Relaxed structures: AgAl with Ga on 3 of 10 Al sites

The cell and atoms relaxed within their starting symmetry. The learned potential PET-MAD chose the sites of any additives.

The crystal (Ag10Al7Ga3), relaxed in r2SCAN:
20
Lattice="5.0866 0.0072 0.0013 2.5537 7.3638 0.0108 1.7019 2.9588 8.902" pbc="T T T"
Al 0.828 1.488 1.117
Al 3.371 2.928 1.118
Al 5.948 4.418 1.113
Al 3.419 5.892 1.107
Al 5.953 7.373 1.117
Ag 2.537 1.471 3.27
Ag 5.081 2.954 3.27
Ag 2.554 4.42 3.261
Ag 5.104 5.897 3.261
Ag 7.642 7.369 3.271
Ag 1.699 2.963 5.624
Ag 4.261 4.448 5.626
Ag 6.806 5.902 5.628
Ag 4.247 7.376 5.632
Ag 6.787 8.855 5.64
Ga 3.4 3.014 7.828
Al 5.937 4.442 7.794
Al 3.394 5.901 7.796
Ga 5.946 7.329 7.836
Ga 8.509 8.858 7.831
